Relaxed structures: Pmc21 InGaN2(010) [wurtzite (10-10)] on R-3c IrF3(01-12)

3 cells of InGaN2(010) on 2 of IrF3(01-12), with [001] along [01-1-1]; the film is strained by −2.0% and −2.5% in the plane and +1.8% along its normal. The learned potential PET-MAD placed the film on the substrate, for up to three pairs of terminations. DFT then relaxed up to 6 Å on each side of the interface, with the rest of the substrate held and the rest of the film rigid, and the same atoms of each slab alone.

The interface (72 F, 24 Ga, 24 In, 24 Ir and 48 N atoms), relaxed in r2SCAN+rVV10:
192
Lattice="0 5.3411 0 -9.7763 0 0 0 0 57.6" pbc="T T F"
F -5.815 2.572 6.551
F -0.927 2.572 6.551
F -9.07 0.537 7.541
F -4.182 0.537 7.541
F -8.251 3.2 7.564
F -3.363 3.2 7.564
Ir -4.982 2.254 8.241
Ir -0.093 2.254 8.241
Ir -7.441 4.909 8.238
Ir -2.553 4.909 8.238
F -6.625 1.306 8.87
F -1.737 1.306 8.87
F -5.761 3.982 8.873
F -0.873 3.982 8.873
F -8.951 1.972 10.054
F -4.062 1.972 10.054
F -8.204 4.66 10.053
F -3.316 4.66 10.053
F -5.678 0.012 11.213
F -0.79 0.012 11.213
F -6.536 2.683 11.217
F -1.647 2.683 11.217
Ir -4.888 1.739 11.861
Ir 0 1.739 11.861
Ir -7.327 4.412 11.856
Ir -2.439 4.412 11.856
F -8.122 0.795 12.503
F -3.234 0.795 12.503
F -8.987 3.466 12.503
F -4.099 3.466 12.503
F -5.753 1.518 13.663
F -0.865 1.518 13.663
F -6.467 4.189 13.663
F -1.579 4.189 13.663
F -8.122 2.24 14.824
F -3.234 2.24 14.824
F -8.987 4.911 14.824
F -4.099 4.911 14.824
Ir -4.888 1.301 15.46
Ir 0 1.301 15.46
Ir -7.332 3.972 15.46
Ir -2.444 3.972 15.46
F -6.543 0.362 16.096
F -1.655 0.362 16.096
F -5.678 3.032 16.096
F -0.789 3.032 16.096
F -8.911 1.084 17.257
F -4.023 1.084 17.257
F -8.197 3.755 17.257
F -3.309 3.755 17.257
F -6.543 1.807 18.418
F -1.655 1.807 18.418
F -5.678 4.477 18.418
F -0.789 4.477 18.418
Ir -4.888 0.867 19.055
Ir 0 0.867 19.055
Ir -7.332 3.538 19.055
Ir -2.444 3.538 19.055
F -8.987 2.599 19.691
F -4.099 2.599 19.691
F -8.122 5.269 19.691
F -3.234 5.269 19.691
F -5.753 0.651 20.852
F -0.865 0.651 20.852
F -6.467 3.321 20.852
F -1.579 3.321 20.852
F -8.122 1.373 22.012
F -3.234 1.373 22.012
F -8.987 4.044 22.012
F -4.099 4.044 22.012
Ir -7.339 3.101 22.634
Ir -2.442 3.099 22.647
Ir -4.886 0.431 22.66
Ir -0.009 0.429 22.674
F -5.675 2.171 23.27
F -0.812 2.15 23.328
F -6.569 4.849 23.259
F -1.651 4.819 23.322
F -8.197 2.817 24.429
F -3.257 2.825 24.442
F -8.997 0.206 24.501
F -4.016 0.222 24.474
F -5.537 3.733 25.416
F -6.396 0.974 25.563
F -0.55 3.69 25.786
F -1.398 0.908 25.892
Ir -7.091 2.749 26.084
Ir -2.27 2.696 26.186
Ir -4.816 0.018 26.364
Ir -9.465 0.027 26.546
F -7.687 4.516 26.737
F -3.154 4.367 26.829
F -3.849 1.697 26.956
F -8.674 1.852 27.02
F -5.901 2.847 27.662
F -1.424 2.619 27.927
N -5.551 5.316 28.466
N -9.136 5.242 28.653
Ga -5.608 1.721 29.124
N -2.378 5.288 29.126
Ga -8.976 1.681 29.242
Ga -2.338 1.72 29.406
In -7.28 4.473 29.51
N -7.298 2.329 29.89
In -4.09 4.529 29.891
N -4.05 2.406 29.987
In -0.78 4.46 30.053
N -0.67 2.351 30.208
N -7.304 4.984 31.873
In -7.298 1.803 32.007
In -4.061 1.809 32.077
N -4.08 5.008 32.064
In -0.757 1.766 32.228
N -0.762 4.987 32.156
Ga -8.882 4.476 33.009
Ga -5.707 4.489 32.988
Ga -2.438 4.482 33.026
N -8.862 2.567 33.192
N -5.7 2.566 33.157
N -2.44 2.568 33.18
N -8.931 5.221 34.813
N -5.672 5.221 34.813
N -2.413 5.221 34.813
Ga -8.931 1.801 34.929
Ga -5.672 1.801 34.929
Ga -2.413 1.801 34.929
N -7.301 2.335 35.884
N -4.043 2.335 35.884
N -0.784 2.335 35.884
In -7.301 4.485 35.945
In -4.043 4.485 35.945
In -0.784 4.485 35.945
In -7.301 1.815 37.975
In -4.043 1.815 37.975
In -0.784 1.815 37.975
N -7.301 5.006 38.036
N -4.043 5.006 38.036
N -0.784 5.006 38.036
Ga -8.931 4.472 38.991
Ga -5.672 4.472 38.991
Ga -2.413 4.472 38.991
N -8.931 2.55 39.106
N -5.672 2.55 39.106
N -2.413 2.55 39.106
N -8.931 5.221 40.769
N -5.672 5.221 40.769
N -2.413 5.221 40.769
Ga -8.931 1.801 40.884
Ga -5.672 1.801 40.884
Ga -2.413 1.801 40.884
N -7.301 2.335 41.839
N -4.043 2.335 41.839
N -0.784 2.335 41.839
In -7.301 4.485 41.901
In -4.043 4.485 41.901
In -0.784 4.485 41.901
In -7.301 1.815 43.93
In -4.043 1.815 43.93
In -0.784 1.815 43.93
N -7.301 5.006 43.992
N -4.043 5.006 43.992
N -0.784 5.006 43.992
Ga -8.931 4.472 44.947
Ga -5.672 4.472 44.947
Ga -2.413 4.472 44.947
N -8.931 2.55 45.062
N -5.672 2.55 45.062
N -2.413 2.55 45.062
N -8.933 5.229 46.72
N -5.674 5.229 46.72
N -2.416 5.229 46.72
Ga -8.932 1.81 46.852
Ga -5.673 1.81 46.852
Ga -2.414 1.81 46.852
N -7.303 2.317 47.806
N -4.045 2.317 47.806
N -0.786 2.317 47.806
In -7.304 4.458 47.804
In -4.045 4.458 47.804
In -0.787 4.458 47.804
N -7.304 5.037 49.945
N -4.046 5.037 49.945
N -0.787 5.037 49.945
In -7.301 1.823 49.966
In -4.042 1.823 49.966
In -0.783 1.823 49.966
Ga -8.933 4.287 50.596
Ga -5.674 4.287 50.596
Ga -2.416 4.287 50.596
N -8.931 2.535 51.018
N -5.672 2.535 51.018
N -2.414 2.535 51.018

The strained slab of Pmc21 InGaN2(010) [wurtzite (10-10)] alone (24 Ga, 24 In and 48 N atoms), relaxed in r2SCAN+rVV10:
96
Lattice="0 5.3411 0 -9.7763 0 0 0 0 35.84" pbc="T T F"
N -8.935 5.188 6.829
N -5.676 5.188 6.829
N -2.418 5.188 6.829
Ga -8.936 1.597 7.26
Ga -5.677 1.597 7.26
Ga -2.418 1.597 7.261
N -7.306 2.348 7.917
N -4.048 2.348 7.917
N -0.789 2.348 7.917
In -7.306 4.473 7.884
In -4.047 4.473 7.884
In -0.788 4.473 7.884
In -7.307 1.773 10.053
In -4.048 1.773 10.053
In -0.789 1.773 10.053
N -7.306 4.976 10.057
N -4.047 4.976 10.057
N -0.789 4.976 10.057
Ga -8.936 4.466 11.005
Ga -5.677 4.466 11.005
Ga -2.418 4.466 11.005
N -8.936 2.542 11.14
N -5.677 2.542 11.14
N -2.418 2.542 11.14
N -8.935 5.205 12.796
N -5.676 5.205 12.796
N -2.418 5.205 12.796
Ga -8.935 1.785 12.911
Ga -5.677 1.785 12.911
Ga -2.418 1.785 12.911
N -7.306 2.319 13.866
N -4.047 2.319 13.866
N -0.788 2.319 13.866
In -7.306 4.469 13.928
In -4.047 4.469 13.928
In -0.788 4.469 13.928
In -7.306 1.799 15.957
In -4.047 1.799 15.957
In -0.788 1.799 15.957
N -7.306 4.99 16.019
N -4.047 4.99 16.019
N -0.788 4.99 16.019
Ga -8.935 4.456 16.974
Ga -5.677 4.456 16.974
Ga -2.418 4.456 16.974
N -8.935 2.534 17.089
N -5.676 2.534 17.089
N -2.418 2.534 17.089
N -8.935 5.205 18.752
N -5.676 5.205 18.752
N -2.418 5.205 18.752
Ga -8.935 1.785 18.867
Ga -5.677 1.785 18.867
Ga -2.418 1.785 18.867
N -7.306 2.319 19.822
N -4.047 2.319 19.822
N -0.788 2.319 19.822
In -7.306 4.469 19.884
In -4.047 4.469 19.884
In -0.788 4.469 19.884
In -7.306 1.799 21.913
In -4.047 1.799 21.913
In -0.788 1.799 21.913
N -7.306 4.99 21.975
N -4.047 4.99 21.975
N -0.788 4.99 21.975
Ga -8.935 4.456 22.929
Ga -5.677 4.456 22.929
Ga -2.418 4.456 22.929
N -8.935 2.534 23.044
N -5.676 2.534 23.044
N -2.418 2.534 23.044
N -8.938 5.213 24.703
N -5.679 5.213 24.703
N -2.42 5.213 24.703
Ga -8.937 1.794 24.834
Ga -5.678 1.794 24.834
Ga -2.419 1.794 24.834
N -7.308 2.301 25.788
N -4.049 2.301 25.788
N -0.79 2.301 25.788
In -7.309 4.442 25.787
In -4.05 4.442 25.787
In -0.791 4.442 25.787
In -7.305 1.807 27.949
In -4.046 1.807 27.949
In -0.788 1.807 27.949
N -7.309 5.021 27.928
N -4.05 5.021 27.928
N -0.792 5.021 27.928
Ga -8.938 4.271 28.579
Ga -5.679 4.271 28.579
Ga -2.42 4.271 28.579
N -8.936 2.52 29
N -5.677 2.52 29
N -2.418 2.52 29

The interface (72 F, 24 Ga, 24 In, 24 Ir and 48 N atoms), relaxed in r2SCAN+rVV10:
192
Lattice="0 5.3411 0 -9.7763 0 0 0 0 57.6" pbc="T T F"
F -5.815 2.572 6.697
F -0.927 2.572 6.697
F -9.07 0.537 7.687
F -4.182 0.537 7.687
F -8.251 3.2 7.709
F -3.363 3.2 7.709
Ir -4.982 2.254 8.386
Ir -0.093 2.254 8.386
Ir -7.441 4.909 8.383
Ir -2.553 4.909 8.383
F -6.625 1.306 9.015
F -1.737 1.306 9.015
F -5.761 3.982 9.018
F -0.873 3.982 9.018
F -8.951 1.972 10.2
F -4.062 1.972 10.2
F -8.204 4.66 10.199
F -3.316 4.66 10.199
F -5.678 0.012 11.358
F -0.79 0.012 11.358
F -6.536 2.683 11.363
F -1.647 2.683 11.363
Ir -4.888 1.739 12.006
Ir 0 1.739 12.006
Ir -7.327 4.412 12.001
Ir -2.439 4.412 12.001
F -8.122 0.795 12.648
F -3.234 0.795 12.648
F -8.987 3.466 12.648
F -4.099 3.466 12.648
F -5.753 1.518 13.809
F -0.865 1.518 13.809
F -6.467 4.189 13.809
F -1.579 4.189 13.809
F -8.122 2.24 14.97
F -3.234 2.24 14.97
F -8.987 4.911 14.97
F -4.099 4.911 14.97
Ir -4.888 1.301 15.606
Ir 0 1.301 15.606
Ir -7.332 3.972 15.606
Ir -2.444 3.972 15.606
F -6.543 0.362 16.242
F -1.655 0.362 16.242
F -5.678 3.032 16.242
F -0.789 3.032 16.242
F -8.911 1.084 17.403
F -4.023 1.084 17.403
F -8.197 3.755 17.403
F -3.309 3.755 17.403
F -6.543 1.807 18.564
F -1.655 1.807 18.564
F -5.678 4.477 18.564
F -0.789 4.477 18.564
Ir -4.888 0.867 19.2
Ir 0 0.867 19.2
Ir -7.332 3.538 19.2
Ir -2.444 3.538 19.2
F -8.987 2.599 19.836
F -4.099 2.599 19.836
F -8.122 5.269 19.836
F -3.234 5.269 19.836
F -5.753 0.651 20.997
F -0.865 0.651 20.997
F -6.467 3.321 20.997
F -1.579 3.321 20.997
F -8.122 1.373 22.158
F -3.234 1.373 22.158
F -8.987 4.044 22.158
F -4.099 4.044 22.158
Ir -4.887 0.433 22.81
Ir -0.006 0.429 22.819
Ir -7.344 3.103 22.771
Ir -2.447 3.1 22.795
F -5.675 2.176 23.405
F -6.584 4.863 23.377
F -0.812 2.15 23.467
F -1.657 4.824 23.458
F -8.23 2.825 24.543
F -8.962 0.208 24.635
F -4.012 0.255 24.641
F -3.278 2.84 24.6
F -5.566 3.813 25.5
F -6.371 0.981 25.689
F -0.56 3.709 25.823
F -1.366 0.899 25.965
Ir -7.073 2.765 26.169
Ir -2.217 2.686 26.293
Ir -4.809 0.022 26.535
Ir -9.458 0 26.671
F -7.693 4.493 26.917
F -3.123 4.35 26.951
F -8.587 1.787 27.102
F -3.756 1.659 27.167
F -5.833 2.84 27.665
F -1.151 2.594 27.934
N -5.65 5.21 28.779
N -9.232 5.205 28.851
In -9.168 1.937 29.328
N -2.537 5.247 29.312
In -5.796 1.835 29.443
In -2.564 1.927 29.477
Ga -7.429 4.683 29.7
Ga -4.166 4.701 30.025
Ga -0.95 4.694 30.094
N -7.48 2.829 30.184
N -4.222 2.829 30.352
N -0.903 2.826 30.447
N -7.445 0.15 31.615
N -4.238 0.143 31.879
N -0.883 0.142 31.925
Ga -7.468 2.064 31.99
Ga -4.205 2.055 32.112
Ga -0.911 2.047 32.155
N -9.028 2.596 33.002
N -5.866 2.596 32.971
N -2.573 2.598 33.01
In -9.008 4.748 32.973
In -5.88 4.755 32.964
In -2.57 4.753 32.991
In -9.079 2.054 35.05
In -5.821 2.054 35.05
In -2.562 2.054 35.05
N -9.08 5.245 35.112
N -5.821 5.245 35.112
N -2.562 5.245 35.112
Ga -7.45 4.711 36.067
Ga -4.191 4.711 36.067
Ga -0.933 4.711 36.067
N -7.45 2.789 36.182
N -4.191 2.789 36.182
N -0.932 2.789 36.182
N -7.45 0.118 37.845
N -4.191 0.118 37.845
N -0.932 0.118 37.845
Ga -7.45 2.04 37.96
Ga -4.191 2.04 37.96
Ga -0.933 2.04 37.96
N -9.08 2.574 38.915
N -5.821 2.574 38.915
N -2.562 2.574 38.915
In -9.079 4.724 38.977
In -5.821 4.724 38.977
In -2.562 4.724 38.977
In -9.079 2.054 41.006
In -5.821 2.054 41.006
In -2.562 2.054 41.006
N -9.08 5.245 41.068
N -5.821 5.245 41.068
N -2.562 5.245 41.068
Ga -7.45 4.711 42.022
Ga -4.191 4.711 42.022
Ga -0.933 4.711 42.022
N -7.45 2.789 42.138
N -4.191 2.789 42.138
N -0.932 2.789 42.138
N -7.45 0.118 43.8
N -4.191 0.118 43.8
N -0.932 0.118 43.8
Ga -7.45 2.04 43.916
Ga -4.191 2.04 43.916
Ga -0.933 2.04 43.916
N -9.08 2.574 44.871
N -5.821 2.574 44.871
N -2.562 2.574 44.871
In -9.079 4.724 44.932
In -5.821 4.724 44.932
In -2.562 4.724 44.932
In -9.079 2.067 46.973
In -5.82 2.067 46.973
In -2.561 2.067 46.973
N -9.079 5.257 47.011
N -5.82 5.257 47.011
N -2.561 5.257 47.011
Ga -7.45 4.701 47.915
Ga -4.191 4.701 47.915
Ga -0.932 4.701 47.915
N -7.45 2.792 48.104
N -4.191 2.792 48.104
N -0.932 2.792 48.104
N -7.451 0.131 49.724
N -4.193 0.131 49.724
N -0.934 0.131 49.724
Ga -7.448 2.041 49.95
Ga -4.19 2.041 49.95
Ga -0.931 2.041 49.95
In -9.081 4.533 50.633
In -5.822 4.533 50.633
In -2.563 4.533 50.633
N -9.078 2.509 50.859
N -5.819 2.509 50.859
N -2.56 2.509 50.859

The strained slab of Pmc21 InGaN2(010) [wurtzite (10-10)] alone (24 Ga, 24 In and 48 N atoms), relaxed in r2SCAN+rVV10:
96
Lattice="0 5.3411 0 -9.7763 0 0 0 0 35.84" pbc="T T F"
N -9.101 5.178 7.068
N -5.842 5.178 7.068
N -2.583 5.178 7.068
In -9.101 1.877 7.233
In -5.843 1.877 7.233
In -2.584 1.877 7.233
Ga -7.472 4.706 7.963
Ga -4.213 4.706 7.963
Ga -0.954 4.706 7.963
N -7.472 2.791 8.177
N -4.213 2.791 8.177
N -0.955 2.791 8.177
N -7.472 0.106 9.812
N -4.213 0.106 9.812
N -0.954 0.106 9.812
Ga -7.472 2.016 9.979
Ga -4.213 2.016 9.979
Ga -0.955 2.016 9.979
N -9.101 2.571 10.895
N -5.843 2.571 10.895
N -2.584 2.571 10.895
In -9.101 4.724 10.937
In -5.843 4.724 10.937
In -2.584 4.724 10.937
In -9.101 2.042 12.98
In -5.843 2.042 12.98
In -2.584 2.042 12.98
N -9.102 5.233 13.041
N -5.843 5.233 13.041
N -2.584 5.233 13.041
Ga -7.472 4.699 13.996
Ga -4.213 4.699 13.996
Ga -0.955 4.699 13.996
N -7.472 2.777 14.111
N -4.213 2.777 14.111
N -0.955 2.777 14.111
N -7.472 0.107 15.774
N -4.213 0.107 15.774
N -0.955 0.107 15.774
Ga -7.472 2.029 15.889
Ga -4.213 2.029 15.889
Ga -0.955 2.029 15.889
N -9.102 2.563 16.844
N -5.843 2.563 16.844
N -2.584 2.563 16.844
In -9.101 4.713 16.906
In -5.843 4.713 16.906
In -2.584 4.713 16.906
In -9.101 2.042 18.935
In -5.843 2.042 18.935
In -2.584 2.042 18.935
N -9.102 5.233 18.997
N -5.843 5.233 18.997
N -2.584 5.233 18.997
Ga -7.472 4.699 19.952
Ga -4.213 4.699 19.952
Ga -0.955 4.699 19.952
N -7.472 2.777 20.067
N -4.213 2.777 20.067
N -0.955 2.777 20.067
N -7.472 0.107 21.73
N -4.213 0.107 21.73
N -0.955 0.107 21.73
Ga -7.472 2.029 21.845
Ga -4.213 2.029 21.845
Ga -0.955 2.029 21.845
N -9.102 2.563 22.8
N -5.843 2.563 22.8
N -2.584 2.563 22.8
In -9.101 4.713 22.861
In -5.843 4.713 22.861
In -2.584 4.713 22.861
In -9.101 2.056 24.902
In -5.842 2.056 24.902
In -2.583 2.056 24.902
N -9.101 5.245 24.941
N -5.842 5.245 24.941
N -2.583 5.245 24.941
Ga -7.472 4.689 25.844
Ga -4.213 4.689 25.844
Ga -0.954 4.689 25.844
N -7.472 2.781 26.034
N -4.213 2.781 26.034
N -0.954 2.781 26.034
N -7.473 0.119 27.654
N -4.215 0.119 27.654
N -0.956 0.119 27.654
Ga -7.47 2.03 27.88
Ga -4.212 2.03 27.88
Ga -0.953 2.03 27.88
In -9.103 4.522 28.562
In -5.844 4.522 28.562
In -2.585 4.522 28.562
N -9.1 2.498 28.789
N -5.841 2.498 28.789
N -2.582 2.498 28.789
